Relaxed structures: amorphous SiO2/HfO2 with an oxide layer of 75% Rb and 25% La

Each slab has the added oxide between SiO2 below and HfO2 above. Learned potentials melted, quenched and relaxed it. DFT then relaxed only its middle, for up to 12 steps.

A slab (Hf24La2O102Rb6Si24), relaxed in r2SCAN:
158
Lattice="10.5 0 0 0 10.5 0 0 0 29" pbc="T T F"
O 4.412 6.795 5.083
O 7.144 5.593 5.184
O 6.762 8.245 5.223
O 9.366 8.758 5.231
O 7.743 0.365 5.417
O 1.712 7.989 5.413
O 1.966 5.513 5.619
Si 6.051 6.814 5.598
O 9.973 4.476 5.666
Si 2.872 6.86 5.804
Si 7.913 9.271 5.812
O 7.751 3.126 5.962
Si 8.308 4.665 5.988
O 5.55 1.588 6.093
Si 0.274 8.526 6.051
Si 7.18 1.645 6.292
Si 0.908 4.649 6.525
O 0.64 10.018 6.542
O 3.124 0.401 6.644
O 1.903 3.441 7.048
Si 4.538 0.977 7.211
O 5.881 6.712 7.21
O 10.245 7.582 7.251
O 8.402 5.485 7.385
O 3.268 7.054 7.381
Si 1.796 0.036 7.513
O 7.734 9.245 7.46
O 4.245 4.676 7.586
O 7.498 1.3 7.87
O 0.429 5.288 7.957
Si 4.544 6.226 7.968
Si 9.655 6.299 8.036
Si 3.195 3.532 8.06
O 5.365 10.351 8.061
O 4.045 2.17 8.169
O 1.057 1.199 8.408
Si 6.973 10.341 8.419
O 2.264 9.379 8.559
O 2.555 3.406 9.547
O 4.724 6.505 9.54
O 9.288 6.393 9.601
Si 1.583 2.034 9.705
O 7.197 10.19 9.947
O 0.292 2.784 10.229
Si 1.818 9.731 10.226
Rb 1.793 6.043 10.418
O 0.173 9.889 10.441
O 2.332 0.845 10.539
O 6.937 5.8 10.73
Si 8.542 5.683 10.899
Si 5.615 6.738 10.925
Rb 5.643 2.582 11.022
O 8.754 4.062 11.065
O 6.104 8.229 11.218
O 2.463 8.686 11.222
Si 9.792 2.86 11.481
Si 6.876 9.675 11.495
O 9.141 1.389 11.614
Si 9.782 10.328 11.794
O 8.438 9.407 11.97
O 4.622 6.153 12.063
O 9.217 6.474 12.109
O 6.071 0.244 12.295
O 0.156 3.243 12.767
O 1.612 5.476 13.017
O 0.226 10.26 13.059
O 4.72 3.759 13.416
Rb 2.646 1.311 13.501
La 2.539 7.786 13.522
Si 4.808 5.33 13.555
Si 9.558 6.68 13.698
Si 0.694 4.432 13.783
O 6.363 5.766 13.981
O 0.284 7.646 14.043
O 9.81 5.192 14.303
Rb 7.198 1.89 14.399
O 8.306 7.46 14.371
O 5.793 8.396 14.479
O 3.829 6.134 14.555
Si 6.762 7.114 14.766
O 1.249 3.618 15.074
O 9.854 1.353 15.289
O 2.068 9.517 15.278
La 10.143 9.696 15.325
O 4.383 0.257 16.139
Rb 3.981 3.304 16.172
Hf 5.66 9.245 16.295
Hf 10.375 2.876 16.425
O 6.759 7.074 16.383
O 8.409 3.427 16.54
O 7.437 10.21 16.502
Rb 2.205 6.361 16.924
Hf 2.715 10.005 17.134
O 4.009 8.484 17.377
O 0.926 1.495 17.625
O 0.352 4.505 17.657
O 1.075 8.895 17.69
O 6.102 1.74 18.021
O 5.973 4.987 17.97
Hf 7.371 3.421 18.197
Hf 7.34 6.699 18.312
O 6.397 8.718 18.293
Hf 7.489 0.161 18.472
O 9.159 7.397 18.507
O 8.666 1.967 18.834
O 8.374 4.979 19.061
O 9.246 10.095 19.15
O 3.759 10.435 19.064
O 3.754 3.33 19.15
Hf 10.351 5.057 19.436
O 3.779 6.741 19.399
Hf 0.081 8.557 19.371
Hf 0.034 1.397 19.456
Hf 4.723 8.505 19.462
Hf 4.789 1.654 19.588
Hf 4.762 5.002 19.606
O 0.675 3.277 20.034
O 0.884 6.736 19.963
O 6.244 6.817 20.009
O 6.182 3.325 20.085
O 1.093 10.296 20.069
O 6.205 10.482 20.056
O 4.984 1.558 21.675
O 10.238 1.556 21.651
O 4.983 5.057 21.674
O 10.237 5.055 21.651
O 4.983 8.556 21.675
O 10.236 8.556 21.651
O 2.266 1.55 21.86
O 7.511 1.559 21.859
O 2.265 5.052 21.858
O 7.51 5.056 21.86
O 2.266 8.552 21.861
O 7.508 8.557 21.861
Hf 1.151 3.301 22.136
Hf 1.151 6.802 22.137
Hf 1.152 10.301 22.139
Hf 6.396 3.307 22.157
Hf 6.396 6.806 22.157
Hf 6.396 10.308 22.156
Hf 8.988 1.556 23.239
Hf 8.988 5.055 23.239
Hf 8.987 8.556 23.239
Hf 3.731 1.55 23.258
Hf 3.73 5.051 23.256
Hf 3.731 8.551 23.258
O 5.027 3.305 23.633
O 10.282 3.303 23.607
O 5.027 6.802 23.631
O 10.28 6.806 23.606
O 5.026 10.305 23.631
O 10.279 10.306 23.607
O 2.583 3.301 23.674
O 7.842 3.308 23.675
O 2.583 6.801 23.675
O 7.841 6.806 23.673
O 2.583 10.301 23.679
O 7.84 10.309 23.674

A slab (Hf24La2O102Rb6Si24), relaxed in r2SCAN:
158
Lattice="10.5 0 0 0 10.5 0 0 0 29" pbc="T T F"
O 4.008 6.889 5.026
O 0.987 2.714 5.164
O 1.86 5.415 5.153
O 1.375 8.033 5.21
O 0.278 0.039 5.357
O 5.607 4.732 5.397
O 6.736 7.254 5.411
Si 2.464 6.873 5.623
O 9.162 8.438 5.564
O 5.872 1.86 5.747
Si 5.41 6.345 5.721
Si 0.933 4.253 5.786
O 9.908 4.815 5.891
Si 0.179 8.973 5.863
Si 1.073 1.298 6.016
O 6.916 9.828 6.01
O 2.594 0.757 6.237
Si 6.163 3.413 6.214
O 7.766 3.491 6.232
Si 7.649 8.38 6.202
Si 6.219 0.589 6.744
Si 8.824 4.387 7.032
O 2.664 7.051 7.243
O 1.383 4.031 7.315
O 5.21 6.527 7.319
O 4.829 0.07 7.44
O 0.527 1.597 7.546
O 0.377 8.959 7.462
Si 3.307 0.58 7.692
O 5.564 3.476 7.714
O 8.032 5.595 7.712
O 7.77 8.082 7.812
O 7.292 1.156 7.856
Si 3.836 6.4 8.17
O 3.392 2.081 8.315
Si 0.557 3.048 8.294
O 9.531 3.603 8.272
O 3.46 4.846 8.293
Si 4.21 3.451 8.578
O 2.446 10.055 8.654
Si 7.894 6.818 8.78
Si 1.011 9.359 8.876
Si 7.174 0.822 9.461
O 4.112 7.187 9.559
O 0.071 10.408 9.647
O 9.219 6.866 9.705
O 1.153 2.97 9.775
O 1.117 8.043 9.806
O 7.845 9.8 9.803
O 6.673 6.611 9.881
O 5.815 1.147 10.115
O 4.648 3.588 10.147
O 8.547 1.527 10.186
O 0.96 5.516 10.238
Si 9.178 0.026 10.444
Si 0.17 6.91 10.477
Si 5.27 6.964 10.681
Rb 7.905 3.989 10.991
Si 1.113 4.07 10.985
Si 4.228 4.153 11.598
O 4.687 5.745 11.626
O 2.604 4.052 11.719
O 5.48 8.084 11.832
O 9.402 10.061 11.938
O 10.36 7.147 12.028
O 0.022 3.77 12.071
Rb 5.208 0.533 12.476
Rb 0.663 1.299 12.946
O 4.95 3.483 12.859
La 8.495 8.2 12.89
O 6.832 6.072 13.54
Rb 1.316 5.581 13.714
Hf 5.274 7.352 13.813
O 6.9 1.776 14.457
O 8.767 10.067 14.532
La 6.303 4.216 14.644
O 6.545 8.64 14.551
O 3.739 8.348 14.825
Si 8.136 0.977 15.109
O 9.457 1.995 15.071
O 4.59 5.927 15.176
O 9.1 7.513 15.154
O 9.425 4.782 15.395
Si 9.557 3.303 16.061
Hf 7.883 8.843 16.129
Rb 4.887 0.169 16.227
O 1.461 6.809 16.269
Hf 3.405 7.187 16.403
Hf 10.051 6.448 16.548
O 7.675 0.296 16.553
O 0.573 3.196 16.648
O 8.119 3.016 16.86
Rb 0.904 10.124 16.897
O 6.37 7.922 17.163
O 6.505 4.74 17.581
O 9.31 8.167 17.684
O 3.454 8.722 17.788
Si 6.994 3.256 18.031
O 9.758 5.148 18.013
O 4.129 6.012 18.018
O 5.746 2.196 18.115
O 10.006 1.472 18.344
Hf 6.104 6.5 18.403
Hf 0.945 2.889 18.573
O 2.604 1.718 18.669
O 1.922 4.514 19.038
O 7.774 3.252 19.461
O 7.73 10.149 19.525
Hf 4.32 1.821 19.577
O 7.703 6.694 19.589
Hf 8.982 8.591 19.741
Hf 8.802 1.276 19.807
Hf 9.121 5.203 19.83
Hf 3.337 5.44 19.832
Hf 3.728 8.575 19.763
O 2.426 7.175 20.068
O 5.067 7.099 20.151
O 4.67 10.428 20.192
O 10.264 3.408 20.258
O 4.666 3.64 20.26
O 10.136 6.902 20.299
O 10.172 10.228 20.288
O 3.731 1.681 21.921
O 8.981 1.685 21.91
O 3.731 5.18 21.921
O 8.985 5.186 21.907
O 3.727 8.688 21.922
O 8.981 8.695 21.907
O 1.013 1.686 22.112
O 6.259 1.683 22.115
O 1.013 5.183 22.109
O 6.259 5.186 22.107
O 1.01 8.687 22.114
O 6.257 8.686 22.108
Hf 5.146 3.433 22.401
Hf 10.398 3.433 22.392
Hf 5.144 6.935 22.402
Hf 10.4 6.935 22.39
Hf 5.142 10.434 22.404
Hf 10.396 10.437 22.395
Hf 2.482 1.682 23.507
Hf 7.736 1.683 23.497
Hf 2.481 5.18 23.505
Hf 7.735 5.186 23.492
Hf 2.481 8.684 23.508
Hf 7.734 8.686 23.493
O 1.334 3.435 23.928
O 3.779 3.43 23.877
O 6.59 3.438 23.923
O 9.029 3.436 23.863
O 1.337 6.932 23.923
O 3.779 6.933 23.877
O 6.591 6.936 23.921
O 9.032 6.938 23.86
O 1.335 10.435 23.928
O 3.778 10.433 23.883
O 6.589 10.432 23.926
O 9.03 10.437 23.87

A slab (Hf24La2O102Rb6Si24), relaxed in r2SCAN:
158
Lattice="10.5 0 0 0 10.5 0 0 0 29" pbc="T T F"
O 7.545 0.778 5.014
O 10.329 0.141 5.13
O 1.851 8.677 5.242
O 4.796 1.503 5.358
O 2.276 0.732 5.508
O 6.737 3.185 5.526
O 2.401 5.958 5.46
Si 8.825 0.057 5.743
O 4.416 7.71 5.743
O 8.548 8.969 5.738
Si 6.364 1.635 5.771
Si 1.202 10.078 5.836
O 6.147 5.694 5.938
Si 2.773 7.508 5.896
O 2.776 3.269 6.018
Si 3.366 1.736 6.125
Si 2.027 4.667 6.428
O 0.393 4.509 6.474
Si 6.69 4.343 6.639
O 9.346 6.672 6.679
Si 5.548 6.995 6.7
Si 8.456 7.984 7.004
O 8.212 4.478 7.181
O 6.854 7.806 7.212
O 8.913 0.657 7.275
Si 9.656 5.201 7.29
O 6.475 1.238 7.354
O 0.888 9.844 7.426
O 2.497 7.604 7.495
O 3.584 1.217 7.641
O 5.593 3.934 7.781
O 2.55 5.073 7.916
O 4.798 6.534 8.06
Si 7.773 1.135 8.337
O 9.142 8.653 8.308
Si 3.217 6.475 8.406
Si 0.05 9.358 8.728
O 10.115 5.268 8.837
O 7.664 2.63 8.996
Si 6.107 3.201 9.14
Si 3.475 1.751 9.175
O 2.423 2.828 9.514
O 5.059 2.097 9.6
O 7.592 0.237 9.684
O 10.393 0.075 9.813
O 0.653 8.163 9.75
Rb 7.55 6.734 9.948
O 3.169 6.736 9.964
O 3.226 0.445 10.197
O 6.251 4.275 10.375
Rb 0.265 3.656 10.65
Si 7.411 0.616 11.27
Si 0.443 7.668 11.295
Si 10.42 0.018 11.448
Si 3.319 6.778 11.54
O 9.796 6.572 11.645
Si 2.876 0.897 11.699
O 7.104 2.157 11.736
Si 6.736 3.749 11.838
O 6.253 10.085 11.772
O 8.928 0.495 11.943
O 1.231 0.843 11.991
O 4.481 7.851 11.99
O 3.585 5.263 12.071
O 1.835 7.223 12.056
O 0.033 9.038 12.091
O 3.401 2.382 12.152
O 7.904 4.749 12.315
Si 5.043 9.307 12.647
O 3.686 10.298 12.651
Si 3.858 3.813 12.811
O 5.514 3.791 12.912
Si 9.026 5.866 12.994
O 10.1 4.867 13.649
O 8.247 6.98 13.813
O 5.648 9.037 14.076
O 3.247 3.853 14.264
Rb 5.423 6.311 14.597
Rb 8.479 2.574 14.812
Rb 4.515 1.333 14.866
Rb 1.548 8.811 14.971
La 1.343 4.893 15.193
La 8.026 9.203 15.367
O 9.856 0.158 15.757
O 6.793 0.533 15.844
O 2.914 6.356 15.9
O 0.001 6.613 16.053
O 1.434 2.038 17.472
O 8.123 7.299 17.52
O 4.722 2.005 17.584
O 8.397 1.974 17.554
O 4.987 4.742 17.619
O 8.252 4.733 17.619
O 5.036 7.255 17.622
O 1.458 9.966 17.631
Hf 10.088 0.733 17.666
O 1.324 4.911 17.658
O 8.277 9.92 17.695
O 4.713 10.027 17.679
Hf 6.574 0.807 17.805
Hf 3.329 5.998 17.764
Hf 9.873 6.035 17.761
Hf 3.068 0.861 18.112
Hf 6.602 6.045 18.165
O 2.894 7.579 18.948
O 10.211 7.558 19.034
Hf 8.403 3.317 19.138
Hf 1.31 3.443 19.13
Hf 4.843 8.672 19.126
Hf 4.845 3.373 19.161
Hf 8.313 8.637 19.186
Hf 1.305 8.797 19.233
O 6.597 2.283 19.305
O 10.16 2.258 19.285
O 3.049 2.263 19.516
O 3.148 4.787 19.561
O 10.061 4.779 19.59
O 6.604 7.487 19.579
O 6.555 10.005 19.562
O 10.071 10.047 19.569
O 6.581 4.758 19.688
O 3.08 10.032 19.688
O 1.333 3.631 21.295
O 4.835 3.631 21.293
O 8.337 3.633 21.291
O 1.326 8.882 21.288
O 4.835 8.881 21.288
O 8.346 8.883 21.288
O 1.334 0.91 21.482
O 4.835 0.906 21.484
O 8.337 0.909 21.479
O 1.332 6.157 21.484
O 4.833 6.156 21.485
O 8.334 6.159 21.48
Hf 3.081 5.042 21.778
Hf 6.584 5.043 21.775
Hf 10.082 5.04 21.775
Hf 3.082 10.295 21.771
Hf 6.587 10.294 21.769
Hf 10.085 10.29 21.773
Hf 1.333 2.376 22.877
Hf 4.835 2.378 22.874
Hf 8.337 2.376 22.873
Hf 1.331 7.629 22.872
Hf 4.834 7.628 22.871
Hf 8.336 7.628 22.871
O 6.586 3.67 23.246
O 10.08 3.668 23.249
O 3.08 8.922 23.239
O 6.587 8.921 23.239
O 3.084 1.229 23.299
O 6.586 1.229 23.297
O 10.084 1.225 23.3
O 3.084 3.671 23.25
O 3.082 6.482 23.3
O 6.584 6.481 23.298
O 10.081 6.477 23.3
O 10.085 8.92 23.251

A slab (Hf24La2O102Rb6Si24), relaxed in r2SCAN:
158
Lattice="10.5 0 0 0 10.5 0 0 0 29" pbc="T T F"
O 3.939 5.173 5.096
O 6.318 6.711 5.073
O 1.421 1.264 5.327
O 8.316 8.392 5.252
O 9.181 1.003 5.393
O 1.202 4.577 5.392
O 3.978 0.631 5.528
O 0.269 9.429 5.528
O 8.992 4.563 5.59
O 10.44 6.802 5.599
O 5.67 9.144 5.56
O 6.534 1.057 5.752
Si 5.37 5.598 5.765
Si 6.825 8.054 5.835
Si 0.126 0.5 5.911
O 6.305 4.277 5.921
Si 2.709 4.539 5.984
Si 9.786 8.22 5.958
Si 10.389 5.257 6.072
Si 5.329 0.082 6.202
Si 2.78 1.459 6.196
O 3.137 3.019 6.281
Si 7.97 1.132 6.475
Si 7.769 4.099 6.58
O 8.038 2.604 7.11
O 4.993 6.322 7.166
O 2.613 5.385 7.368
O 0.086 0.824 7.523
O 7.034 8.044 7.463
O 9.595 8.329 7.574
O 8.042 10.459 7.587
O 2.591 0.856 7.697
O 10.423 5.112 7.707
O 5.168 0.045 7.825
O 7.86 4.992 7.929
Si 3.793 6.082 8.209
Si 8.206 8.943 8.152
Si 1.27 0.757 8.624
Si 9.235 4.966 8.799
O 3.325 7.392 8.96
O 4.286 4.745 9.079
Si 4.937 0.421 9.412
O 1.172 9.837 9.415
O 1.228 1.994 9.639
O 4.353 1.986 9.632
O 6.557 3.288 9.604
O 9.235 3.563 9.649
O 8.111 8.8 9.729
Si 4.972 3.515 9.895
O 9.393 6.073 9.955
O 4.155 9.621 10.076
O 6.265 0.465 10.342
Si 3.645 8.089 10.399
Si 7.866 3.307 10.542
Si 1.116 9.416 10.97
La 1.133 3.782 11.12
O 4.521 6.986 11.214
O 2.254 8.279 11.223
O 8.109 1.938 11.343
Si 8.588 8.666 11.254
O 4.87 4.069 11.417
O 10.191 8.757 11.358
O 7.782 4.632 11.5
Si 8.932 5.819 11.536
Si 7.051 0.725 11.742
O 1.403 0.115 11.979
O 8.23 7.236 11.963
O 2.697 5.204 12.08
Si 4.282 5.525 12.104
O 7.814 9.808 12.078
O 10.147 5.332 12.411
O 0.942 2.491 12.921
O 6.345 1.144 13.105
Si 0.746 0.92 13.252
Rb 3.88 2.312 13.527
O 5.008 5.73 13.484
O 9.771 0.426 13.595
Rb 3.005 7.657 14.208
Rb 7.198 4.154 14.325
O 1.706 0.524 14.489
Rb 9.955 7.742 14.603
La 8.033 0.64 14.98
Rb 1.001 4.359 15.036
Rb 6.271 7.275 15.537
O 8.595 5.815 16.031
O 8.763 2.41 16.059
O 3.185 2.195 16.202
O 3.017 5.846 16.278
O 8.364 9.317 16.257
O 2.982 9.458 16.38
Hf 1.939 0.614 16.458
O 0.058 0.535 17.294
O 5.248 4.135 17.741
O 0.085 4.155 17.684
O 5.384 0.527 17.793
Hf 9.097 5.645 17.827
O 10.064 7.559 17.834
Hf 4.119 2.287 17.943
Hf 9.462 2.345 17.929
Hf 3.7 5.634 17.977
O 4.805 7.54 17.956
Hf 9.207 9.518 18.065
Hf 3.804 9.444 18.198
O 2.839 0.778 18.362
O 8.099 3.754 18.528
O 8.246 0.879 18.639
O 2.883 3.642 18.746
O 7.382 6.132 18.851
O 7.426 9.037 18.998
O 2.113 6.004 19.13
O 2.371 8.683 19.159
Hf 6.493 0.415 19.444
Hf 6.399 4.236 19.395
Hf 1.089 4.171 19.487
Hf 0.824 7.585 19.494
Hf 6.15 7.553 19.477
O 5.501 2.327 19.762
O 10.407 2.545 19.811
O 5.07 5.777 19.945
O 10.209 5.759 19.915
O 10.125 9.201 19.9
O 5.083 9.389 19.933
O 1.023 0.574 21.572
O 6.274 0.574 21.574
O 1.024 4.083 21.57
O 6.274 4.079 21.574
O 1.025 7.581 21.571
O 6.274 7.58 21.574
O 3.746 0.584 21.768
O 8.996 0.585 21.767
O 3.747 4.083 21.768
O 8.995 4.083 21.766
O 3.746 7.582 21.767
O 8.998 7.582 21.767
Hf 4.861 2.334 22.06
Hf 10.109 2.335 22.057
Hf 4.861 5.834 22.057
Hf 10.112 5.833 22.055
Hf 4.862 9.333 22.057
Hf 10.112 9.333 22.055
Hf 2.276 0.58 23.156
Hf 7.526 0.581 23.158
Hf 2.275 4.082 23.156
Hf 7.526 4.082 23.158
Hf 2.276 7.582 23.156
Hf 7.528 7.581 23.157
O 0.983 2.334 23.526
O 6.233 2.332 23.532
O 0.982 5.834 23.528
O 6.233 5.836 23.53
O 0.982 9.333 23.528
O 6.234 9.334 23.53
O 3.423 2.332 23.584
O 8.674 2.334 23.584
O 3.423 5.832 23.582
O 8.675 5.831 23.582
O 3.423 9.332 23.581
O 8.674 9.332 23.58

A slab (Hf24La2O102Rb6Si24), relaxed in r2SCAN:
158
Lattice="10.5 0 0 0 10.5 0 0 0 30" pbc="T T F"
O 1.486 5.811 5.451
O 1.448 0.438 5.745
O 2.027 2.975 5.707
O 0.643 8.482 5.807
O 9.312 0.175 6.126
O 3.98 1.221 6.122
O 10.128 4.132 6.204
Si 1.259 4.335 6.164
O 6.756 0.891 6.288
Si 2.407 1.551 6.441
Si 1.515 7.2 6.36
O 5.111 9.277 6.369
Si 0.287 9.986 6.367
O 3.102 7.544 6.574
Si 5.26 0.381 6.693
Si 8.188 0.898 7.1
Si 4.492 8.036 7.252
O 8.543 2.497 7.426
O 7.865 5.227 7.38
O 5.612 6.841 7.447
Si 9.067 4.085 7.459
O 1.867 4.511 7.667
O 0.76 6.857 7.766
O 0.387 9.993 7.99
O 2.063 1.444 8.071
Si 6.961 6.324 8.246
O 5.217 0.581 8.293
O 8.077 10.421 8.445
Si 0.943 5.465 8.587
O 10.018 4.666 8.71
O 7.754 7.709 8.679
O 4.125 8.691 8.709
Si 0.948 0.635 8.991
Rb 4.415 3.935 9.283
Si 7.752 9.128 9.396
Si 4.861 9.972 9.402
O 6.521 5.537 9.542
O 0.041 1.838 9.679
O 6.315 9.514 10.023
O 1.48 5.822 10.094
O 1.714 10.356 10.093
O 8.789 8.763 10.587
O 3.974 10.204 10.691
Si 2.433 9.429 11.245
Si 10.4 1.801 11.323
O 2.918 7.819 11.285
O 9.555 0.459 11.488
Si 2.151 6.381 11.528
O 0.782 8.901 11.643
Si 9.774 9.371 11.695
O 3.258 5.189 11.806
O 1.398 1.967 11.887
Rb 7.838 5.763 11.889
O 3.845 2.518 12.197
O 9.563 2.75 12.392
O 2.712 10.322 12.644
Si 2.696 1.431 12.678
Rb 6.716 1.685 12.789
Si 4.033 4.104 12.783
O 1.135 6.478 12.819
O 5.559 4.389 12.982
O 9.128 9.12 13.174
Si 9.864 2.332 14.009
O 10.466 0.771 14.129
O 3.172 4.163 14.198
O 2.653 1.654 14.302
O 0.91 8.786 14.338
Si 0.92 7.12 14.368
Si 10.059 9.687 14.41
O 0.609 3.3 14.475
Si 2.166 3.097 14.863
O 8.63 2.379 14.977
Rb 5.029 6.496 14.982
O 10.053 6.757 15.174
O 2.136 6.664 15.321
Rb 3.311 9.587 15.311
O 9.217 9.636 15.768
O 7.413 6.364 16.181
O 6.478 9.044 16.301
O 2.238 3.102 16.456
Hf 8.259 7.923 16.647
Rb 6.819 3.771 16.662
La 9.946 1.242 17.124
O 1.269 10.22 17.114
La 0.766 5.909 17.151
O 10.06 3.619 17.623
Si 2.69 2.951 18.013
O 9.879 7.61 17.994
Hf 6.032 9.882 17.97
O 7.324 0.977 18.148
O 4.184 2.473 18.212
O 4.08 10.429 18.174
O 2.615 7.614 18.27
O 2.433 4.484 18.56
Hf 2.248 9.561 18.608
O 7.721 8.666 18.724
O 1.728 1.83 18.758
O 5.124 4.971 18.822
O 5.266 8.215 18.97
O 7.834 4.854 19.063
Hf 4.176 6.602 19.253
O 9.603 1.549 19.471
Hf 9.534 3.921 19.478
O 0.238 5.568 19.669
Hf 9.518 8.315 19.823
O 0.515 9.73 19.842
Hf 4.308 1.401 19.954
Hf 7.596 1.249 20.123
O 5.908 10.416 20.214
O 5.93 2.56 20.253
Hf 6.402 4.587 20.318
Hf 1.834 4.685 20.496
O 2.806 0.057 20.592
Hf 0.907 1.245 20.578
Hf 6.579 8.3 20.563
O 3.122 2.961 20.822
O 0.528 3.194 20.82
O 2.949 6.364 20.811
O 5.721 6.511 20.759
O 8.299 7.045 20.794
O 8.352 9.888 20.827
O 8.189 3.12 20.884
O 4.608 1.318 22.444
O 9.855 1.327 22.432
O 4.612 4.821 22.442
O 9.857 4.825 22.436
O 4.612 8.313 22.447
O 9.859 8.322 22.437
O 2.081 1.313 22.628
O 7.328 1.328 22.636
O 2.082 4.813 22.63
O 7.33 4.83 22.641
O 2.086 8.312 22.635
O 7.33 8.325 22.639
Hf 3.198 3.065 22.922
Hf 8.443 3.077 22.921
Hf 3.2 6.561 22.925
Hf 8.445 6.576 22.925
Hf 3.198 10.064 22.927
Hf 8.443 10.077 22.919
Hf 0.608 1.315 24.016
Hf 5.859 1.323 24.03
Hf 0.609 4.813 24.02
Hf 5.859 4.823 24.032
Hf 0.61 8.314 24.021
Hf 5.861 8.32 24.034
O 1.757 3.062 24.443
O 4.565 3.072 24.399
O 9.816 3.073 24.392
O 1.754 6.56 24.444
O 4.562 6.565 24.407
O 9.813 6.571 24.398
O 1.753 10.063 24.444
O 4.562 10.07 24.405
O 7.005 10.074 24.449
O 9.812 10.077 24.39
O 7.008 3.074 24.452
O 7.007 6.577 24.458

A slab (Hf24La2O102Rb6Si24), relaxed in r2SCAN:
158
Lattice="10.5 0 0 0 10.5 0 0 0 29" pbc="T T F"
O 0.8 4.905 5.027
O 2.121 7.28 5.011
O 3.674 9.359 5.316
O 4.831 1.484 5.421
O 0.813 2.128 5.372
O 10.127 7.461 5.382
O 3.021 3.514 5.488
Si 0.868 6.426 5.595
O 6.137 9.443 5.652
Si 1.425 3.586 5.776
O 0.05 10.174 5.785
Si 4.831 10.38 5.895
Si 3.241 7.932 5.983
Si 4.372 2.923 6.176
O 5.405 4.219 6.161
O 4.287 6.705 6.167
Si 9.913 8.779 6.336
O 6.742 6.724 6.404
Si 0.687 0.964 6.522
Si 6.857 8.357 6.647
O 8.355 8.876 6.566
Si 5.452 5.758 6.774
O 1.055 6.288 7.213
O 2.126 0.716 7.265
O 1.073 3.748 7.351
O 2.691 8.242 7.5
O 4.603 10.493 7.487
O 10.264 1.556 7.746
O 4.023 2.496 7.719
O 0.096 8.623 7.798
Si 3.498 0.993 8.117
Si 1.317 7.613 8.103
O 6.269 8.581 8.133
O 5.309 5.519 8.381
Si 0.381 2.865 8.505
O 9.583 3.631 9.108
O 6.994 3.683 9.409
Si 6.122 9.336 9.526
O 5.934 0.491 9.602
O 3.211 0.872 9.703
O 1.389 2.619 9.699
Si 5.758 4.684 9.656
O 1.431 7.279 9.672
Si 8.396 3.283 10.131
O 4.451 3.912 10.168
O 8.326 1.645 10.373
O 5.018 8.562 10.381
O 7.546 9.501 10.4
Rb 10.228 9.316 10.575
Si 7.147 0.603 10.692
Si 2.162 1.637 10.77
O 6.18 5.776 10.768
O 2.447 5.362 11.241
Si 1.779 6.86 11.257
O 8.613 4.007 11.53
Si 3.537 4.185 11.472
O 1.239 0.695 11.594
O 2.923 7.926 11.746
O 2.899 2.742 11.791
Si 4.438 8.389 11.883
O 6.701 0.756 12.222
O 0.544 7.084 12.209
Si 5.828 5.794 12.34
O 4.597 4.716 12.639
O 5.272 7.263 12.711
O 4.582 9.755 12.743
Si 8.355 4.273 13.145
O 7.147 5.454 13.169
Rb 9.543 0.879 13.275
Si 5.892 10.476 13.415
O 9.659 4.884 13.844
O 7.84 3.001 13.918
O 6.812 9.41 14.158
O 5.402 1.069 14.498
La 10.287 6.969 14.559
O 9.613 9.231 15.071
Rb 6.006 4.409 15.43
Rb 2.699 3.721 15.73
Rb 3.129 8.813 15.743
O 8.072 7.043 15.769
Hf 7.883 8.987 15.824
Rb 9.642 3.061 15.921
Si 5.859 1.04 16.083
O 1.319 6.357 16.123
O 7.496 0.908 16.29
O 5.059 2.263 16.771
O 5.193 10.287 16.883
O 7.613 9.273 17.868
O 10.187 4.79 18.031
La 8.075 6.196 18.03
O 10.007 7.472 18.03
O 2.542 2.197 18.066
Hf 1.186 6.305 18.139
O 6.011 7.411 18.097
O 3.03 7.481 18.122
O 6.033 4.761 18.175
O 2.923 4.926 18.177
O 10.093 10.152 18.215
O 2.688 10.216 18.277
Hf 8.214 0.652 18.351
Hf 4.313 1.018 18.375
O 9.681 2.111 18.512
Hf 4.54 6.219 18.718
Hf 1.041 0.944 18.809
O 6.725 1.828 18.904
Hf 6.205 3.547 19.742
Hf 2.776 3.596 19.71
Hf 10.022 3.728 19.729
Hf 6.437 8.684 19.678
Hf 9.883 8.673 19.669
Hf 2.902 8.762 19.743
O 4.434 2.42 19.837
O 1.18 7.659 19.851
O 4.761 10.147 19.933
O 8.117 7.569 19.975
O 8.113 4.458 20.057
O 1.113 2.42 20.169
O 1.14 4.972 20.165
O 4.619 7.606 20.191
O 8.115 10.207 20.18
O 4.555 4.882 20.271
O 1.13 10.138 20.297
O 2.873 3.738 21.858
O 6.37 3.74 21.86
O 9.872 3.734 21.862
O 2.873 8.986 21.874
O 6.371 8.987 21.874
O 9.872 8.983 21.872
O 2.873 1.012 22.061
O 6.375 1.012 22.064
O 9.873 1.007 22.066
O 2.872 6.264 22.059
O 6.378 6.264 22.064
O 9.875 6.262 22.059
Hf 1.123 5.149 22.344
Hf 8.125 5.15 22.347
Hf 4.624 5.152 22.344
Hf 1.124 10.398 22.357
Hf 4.623 10.399 22.357
Hf 8.122 10.397 22.359
Hf 2.874 2.488 23.443
Hf 6.374 2.488 23.445
Hf 9.874 2.483 23.446
Hf 2.874 7.731 23.453
Hf 6.375 7.733 23.455
Hf 9.875 7.73 23.453
O 1.126 3.778 23.815
O 4.62 3.78 23.815
O 8.119 3.776 23.817
O 1.124 9.025 23.829
O 4.622 9.025 23.829
O 8.119 9.024 23.831
O 1.124 1.34 23.876
O 4.624 1.341 23.874
O 8.124 1.338 23.879
O 1.123 6.584 23.875
O 4.623 6.585 23.873
O 8.129 6.583 23.877
